Relaxed structures: Pnma BaBr2(100) on Fd-3m C(100)

1 cell of BaBr2(100) on 8 of C(100), with [010] along [011]; the film is strained by +1.9% and +1.4% in the plane and −1.6% along its normal. The learned potential PET-MAD placed the film on the substrate, for up to three pairs of terminations. DFT then relaxed up to 6 Å on each side of the interface, with the rest of the substrate held and the rest of the film rigid, and the same atoms of each slab alone.

The strained slab of Pnma BaBr2(100) alone (10 Ba and 20 Br atoms), relaxed in r2SCAN+rVV10:
30
Lattice="5.0329 0 0 0 10.0658 0 0 0 33.6" pbc="T T F"
Br 0.001 1.102 7.201
Br 0.002 5.075 7.503
Ba 2.522 2.989 8.493
Ba 0.003 8.089 8.774
Br 2.519 9.87 9.547
Br 2.519 5.981 10.377
Br 0.002 2.59 10.915
Br 0.004 8.579 11.94
Ba 0.003 5.458 12.73
Ba 2.519 0.423 12.756
Br 2.52 3.56 13.582
Br 2.52 7.587 14.549
Br 0 0.928 14.989
Br 5.032 4.959 15.961
Ba 2.517 3.064 16.812
Ba 0.001 8.095 16.786
Br 2.516 9.993 17.637
Br 2.516 5.965 18.61
Br 0.003 2.559 19.048
Br 0.003 8.594 20.015
Ba 0.003 5.458 20.843
Ba 2.519 0.423 20.869
Br 2.52 3.548 21.654
Br 2.52 7.63 22.688
Br 0.003 0.958 23.229
Br 5.03 4.844 24.055
Ba 2.515 3.054 24.82
Ba 0 8.028 25.115
Br 2.52 0.051 26.11
Br 2.519 6.154 26.399

The interface (10 Ba, 20 Br, 128 C and 16 H atoms), relaxed in r2SCAN+rVV10:
174
Lattice="5.0329 0 0 0 10.0658 0 0 0 50.4" pbc="T T F"
H 2.271 1.26 6.786
H 4.787 1.26 6.786
H 2.271 3.776 6.786
H 4.787 3.776 6.786
H 2.271 6.293 6.786
H 4.787 6.293 6.786
H 2.271 8.809 6.786
H 4.787 8.809 6.786
H 1.155 1.256 7.551
H 3.671 1.256 7.551
H 1.155 3.772 7.551
H 3.671 3.772 7.551
H 1.155 6.288 7.551
H 3.671 6.288 7.551
H 1.155 8.805 7.551
H 3.671 8.805 7.551
C 0.148 1.259 7.803
C 2.665 1.259 7.803
C 0.148 3.776 7.803
C 2.665 3.776 7.803
C 0.148 6.292 7.803
C 2.665 6.292 7.803
C 0.148 8.808 7.803
C 2.665 8.808 7.803
C 2.511 0.001 8.638
C 5.028 0.001 8.638
C 2.511 2.517 8.638
C 5.028 2.517 8.638
C 2.511 5.034 8.638
C 5.028 5.034 8.638
C 2.511 7.55 8.638
C 5.028 7.55 8.638
C 1.256 0 9.537
C 3.773 0 9.537
C 1.256 2.517 9.537
C 3.773 2.517 9.537
C 1.256 5.033 9.537
C 3.773 5.033 9.537
C 1.256 7.55 9.537
C 3.773 7.55 9.537
C 1.259 1.258 10.421
C 3.775 1.258 10.421
C 1.259 3.775 10.421
C 3.775 3.775 10.421
C 1.259 6.291 10.421
C 3.775 6.291 10.421
C 1.259 8.807 10.421
C 3.775 8.807 10.421
C 0 1.258 11.309
C 2.516 1.258 11.309
C 0 3.774 11.309
C 2.516 3.774 11.309
C 0 6.291 11.309
C 2.516 6.291 11.309
C 0 8.807 11.309
C 2.516 8.807 11.309
C 0 0 12.194
C 2.517 0 12.194
C 0 2.517 12.194
C 2.517 2.517 12.194
C 0 5.033 12.194
C 2.517 5.033 12.194
C 0 7.549 12.194
C 2.517 7.549 12.194
C 1.258 0 13.084
C 3.775 0 13.084
C 1.258 2.517 13.084
C 3.775 2.517 13.084
C 1.258 5.033 13.084
C 3.775 5.033 13.084
C 1.258 7.549 13.084
C 3.775 7.549 13.084
C 1.258 1.258 13.974
C 3.775 1.258 13.974
C 1.258 3.775 13.974
C 3.775 3.775 13.974
C 1.258 6.291 13.974
C 3.775 6.291 13.974
C 1.258 8.808 13.974
C 3.775 8.808 13.974
C 0 1.258 14.864
C 2.517 1.258 14.864
C 0 3.775 14.864
C 2.517 3.775 14.864
C 0 6.291 14.864
C 2.517 6.291 14.864
C 0 8.808 14.864
C 2.517 8.808 14.864
C 0 0 15.753
C 2.517 0 15.753
C 0 2.517 15.753
C 2.517 2.517 15.753
C 0 5.033 15.753
C 2.517 5.033 15.753
C 0 7.549 15.753
C 2.517 7.549 15.753
C 1.258 0 16.643
C 3.775 0 16.643
C 1.258 2.517 16.643
C 3.775 2.517 16.643
C 1.258 5.033 16.643
C 3.775 5.033 16.643
C 1.258 7.549 16.643
C 3.775 7.549 16.643
C 1.271 1.259 17.532
C 3.76 1.258 17.532
C 1.272 3.775 17.532
C 3.76 3.775 17.533
C 1.271 6.291 17.532
C 3.76 6.29 17.531
C 1.271 8.808 17.532
C 3.761 8.809 17.533
C 5.032 1.258 18.355
C 0 3.773 18.356
C 5.031 6.291 18.353
C 0 8.809 18.353
C 2.515 1.259 18.5
C 2.515 3.773 18.501
C 2.517 6.292 18.499
C 2.515 8.809 18.499
C 5.029 0.001 19.188
C 0.002 2.515 19.189
C 5.031 5.032 19.188
C 5.031 7.55 19.186
C 2.516 0.001 19.448
C 2.517 2.516 19.447
C 2.515 5.033 19.445
C 2.514 7.551 19.443
C 3.867 -0.001 20.249
C 3.866 2.517 20.25
C 1.165 5.035 20.248
C 3.863 5.034 20.25
C 1.163 7.548 20.243
C 3.865 7.55 20.241
C 1.163 10.064 20.249
C 1.169 2.517 20.251
C 0.691 1.258 20.93
C 4.344 1.258 20.928
C 0.693 3.775 20.933
C 4.348 3.775 20.924
C 0.683 6.294 20.924
C 4.342 6.294 20.924
C 0.678 8.805 20.918
C 4.336 8.806 20.932
Br 2.317 8.048 23.446
Br 4.703 5.289 24.422
Ba 4.82 8.525 25.231
Ba 2.181 3.889 25.611
Br 2.213 0.727 26.002
Br 2.158 6.694 27.234
Br 4.694 3.18 27.734
Br 4.684 9.284 28.482
Ba 2.158 1.105 29.413
Ba 4.674 6.139 29.386
Br 2.159 4.242 30.238
Br 2.159 8.269 31.205
Br 4.672 1.609 31.645
Br 4.671 5.641 32.618
Ba 4.672 8.777 33.442
Ba 2.156 3.745 33.469
Br 2.155 0.609 34.293
Br 2.155 6.646 35.266
Br 4.675 3.241 35.705
Br 4.675 9.275 36.672
Ba 2.158 1.105 37.525
Ba 4.674 6.139 37.499
Br 2.159 4.244 38.438
Br 2.16 8.279 39.238
Br 4.673 1.622 39.749
Br 4.672 5.768 40.852
Ba 4.676 8.902 41.369
Ba 2.172 3.5 41.757
Br 2.163 0.181 42.751
Br 4.69 3.345 43.624

The strained slab of Pnma BaBr2(100) alone (10 Ba and 20 Br atoms), relaxed in r2SCAN+rVV10:
30
Lattice="5.0329 0 0 0 10.0658 0 0 0 33.6" pbc="T T F"
Br 1.886 8.236 6.678
Br 4.395 5.29 7.554
Ba 4.403 8.56 8.504
Ba 1.877 3.982 8.903
Br 1.874 0.819 9.344
Br 1.871 6.769 10.52
Br 4.391 3.308 11.028
Br 4.388 9.359 11.79
Ba 1.871 1.188 12.733
Ba 4.387 6.222 12.706
Br 1.872 4.325 13.559
Br 1.871 8.352 14.525
Br 4.385 1.692 14.965
Br 4.384 5.724 15.938
Ba 1.869 3.828 16.789
Ba 4.385 8.86 16.762
Br 1.868 0.692 17.613
Br 1.868 6.729 18.586
Br 4.388 3.324 19.025
Br 4.388 9.358 19.992
Ba 1.871 1.188 20.845
Ba 4.387 6.222 20.819
Br 1.872 4.327 21.758
Br 1.873 8.362 22.558
Br 4.386 1.705 23.069
Br 4.385 5.851 24.172
Ba 4.389 8.986 24.689
Ba 1.885 3.583 25.077
Br 1.875 0.264 26.07
Br 4.403 3.428 26.944
